Relaxed point defects in RbKCu2Te2 (Cm)

Each is one defect in a periodic cell, named by the atoms that it adds and removes. Nearby atoms may have rearranged, and its site needn't be the most stable one. Unless it was free, the lattice is the bulk crystal's, which may come from another functional.

One interstitial H atom (Cu16HK8Rb8Te16, charge +1), relaxed in r2SCAN:
49
Lattice="1.3713 8.6846 -6.2908 1.3713 -8.6846 -6.2908 -13.7856 0 -0.0697" pbc="T T T"
Cu -0.375 0.026 -12.066
Te -6.242 0.189 -11.133
H -6.104 -2.022 -10.964
Rb -10.17 0.043 -10.825
Rb -3.175 -2.157 -10.72
Rb -3.162 2.246 -10.712
K 0.361 -4.315 -8.236
K -6.423 -2.159 -8.151
K 0.356 0.024 -8.24
K -6.436 2.237 -8.169
K 0.359 4.363 -8.228
Te -10.386 -2.155 -7.869
Te -10.358 -6.521 -7.818
Te -3.461 0.023 -7.752
Te -10.39 2.185 -7.835
Te -3.464 -4.32 -7.748
Te -3.479 4.369 -7.735
Te -10.238 6.548 -7.732
Cu -9.355 -4.296 -6.98
Cu -9.345 -0.014 -6.987
Cu -2.392 -6.492 -6.868
Cu -2.392 -2.146 -6.861
Cu -2.393 2.195 -6.865
Cu -9.282 4.319 -6.889
Cu -2.39 6.537 -6.868
Cu -8.703 -6.405 -5.868
Cu -8.699 -2.161 -5.872
Cu -8.721 2.105 -5.881
Cu -1.747 -4.313 -5.771
Cu -1.748 0.023 -5.769
Cu -1.745 4.366 -5.774
Cu -8.548 6.503 -5.773
Te -0.728 -6.486 -4.85
Te -7.656 -4.313 -4.917
Te -7.663 -0.003 -4.929
Te -7.644 4.205 -4.883
Te -0.712 6.538 -4.867
Te -0.746 -2.145 -4.814
Te -0.738 2.193 -4.839
Rb -11.53 -4.304 -4.505
Rb -11.53 0.003 -4.515
Rb -11.543 4.329 -4.529
Rb -4.574 -2.145 -4.43
Rb -4.552 2.152 -4.42
K -7.792 -2.149 -2.017
K -1.017 0.037 -1.938
K -7.809 2.164 -1.914
Te -4.855 0.02 -1.443
Cu -10.575 0.043 -0.55

One interstitial H atom (Cu16HK8Rb8Te16, charge -1), loosely relaxed in r2SCAN:
49
Lattice="1.3713 8.6846 -6.2908 1.3713 -8.6846 -6.2908 -13.7856 0 -0.0697" pbc="T T T"
Cu -0.371 -0.001 -12.086
Te -6.046 -0.029 -11.423
Rb -3.218 -2.199 -10.791
Rb -10.125 -0.017 -10.751
Rb -3.197 2.172 -10.759
H -8.6 2.171 -10.494
K -6.809 2.174 -8.568
K -6.444 -2.159 -8.318
K 0.452 -4.375 -8.205
K 0.413 -0.015 -8.206
K 0.413 4.359 -8.206
Te -10.285 -6.512 -7.862
Te -3.386 -4.35 -7.831
Te -10.393 -2.172 -7.771
Te -3.451 0.002 -7.796
Te -3.452 4.341 -7.795
Te -10.391 6.517 -7.769
Te -10.537 2.171 -7.604
Cu -2.365 -6.513 -6.891
Cu -9.269 -4.359 -6.924
Cu -2.38 -2.171 -6.902
Cu -9.36 0.003 -6.865
Cu -2.392 2.171 -6.886
Cu -9.359 4.339 -6.865
Cu -2.38 6.514 -6.902
Cu -8.584 -2.165 -5.874
Cu -8.581 6.508 -5.874
Cu -1.743 -4.341 -5.795
Cu -1.75 -0.002 -5.799
Cu -8.669 2.171 -5.78
Cu -1.75 4.344 -5.799
Cu -9.006 -6.512 -5.473
Te -7.416 -4.311 -5.132
Te -7.649 0.006 -4.869
Te -7.649 4.336 -4.868
Te -0.744 -6.513 -4.825
Te -0.758 -2.169 -4.831
Te -0.777 2.171 -4.828
Te -0.758 6.511 -4.832
Rb -11.498 -4.322 -4.459
Rb -4.59 -2.143 -4.501
Rb -11.524 -0.021 -4.476
Rb -4.681 2.171 -4.537
Rb -11.523 4.364 -4.475
K -7.815 -2.181 -2.027
K -0.92 0.033 -1.914
K -7.975 2.172 -1.811
Te -4.759 0.009 -1.539
Cu -10.642 0.019 -0.633

One interstitial H atom (Cu16HK8Rb8Te16, atomic moments summing to 0.8 μB), loosely relaxed in r2SCAN:
49
Lattice="1.3713 8.6846 -6.2908 1.3713 -8.6846 -6.2908 -13.7856 0 -0.0697" pbc="T T T"
Cu -0.298 0.022 -12.094
Te -6.054 0.098 -11.352
Rb -3.145 -2.143 -10.755
Rb -10.078 0.023 -10.754
Rb -3.141 2.228 -10.77
H -8.399 -2.149 -10.404
K -6.59 -2.144 -8.472
K -6.359 2.203 -8.302
K 0.423 -4.331 -8.238
K 0.424 0.045 -8.239
K 0.459 4.386 -8.223
Te -10.32 -6.476 -7.784
Te -3.409 -4.324 -7.794
Te -3.409 0.018 -7.791
Te -10.324 2.183 -7.786
Te -3.369 4.375 -7.799
Te -10.235 6.536 -7.822
Te -10.455 -2.145 -7.652
Cu -2.348 -6.498 -6.895
Cu -9.287 -4.31 -6.893
Cu -2.363 -2.155 -6.886
Cu -9.288 0.019 -6.895
Cu -2.346 2.191 -6.896
Cu -9.199 4.372 -6.921
Cu -2.311 6.533 -6.889
Cu -8.53 -6.469 -5.888
Cu -8.537 2.173 -5.884
Cu -1.709 -4.324 -5.8
Cu -8.629 -2.145 -5.821
Cu -1.707 0.019 -5.8
Cu -1.666 4.359 -5.804
Cu -8.988 6.532 -5.473
Te -7.423 4.287 -5.061
Te -0.686 -6.486 -4.856
Te -7.585 -4.284 -4.907
Te -7.585 -0.007 -4.908
Te -0.687 2.184 -4.855
Te -0.721 -2.152 -4.837
Te -0.678 6.536 -4.838
Rb -11.489 -4.325 -4.489
Rb -4.582 -2.145 -4.502
Rb -11.49 0.037 -4.491
Rb -4.51 2.165 -4.479
Rb -11.447 4.371 -4.47
K -7.734 2.196 -2.017
K -0.91 0.008 -1.927
K -7.876 -2.143 -1.775
Te -4.743 0.01 -1.508
Cu -10.578 0.013 -0.624
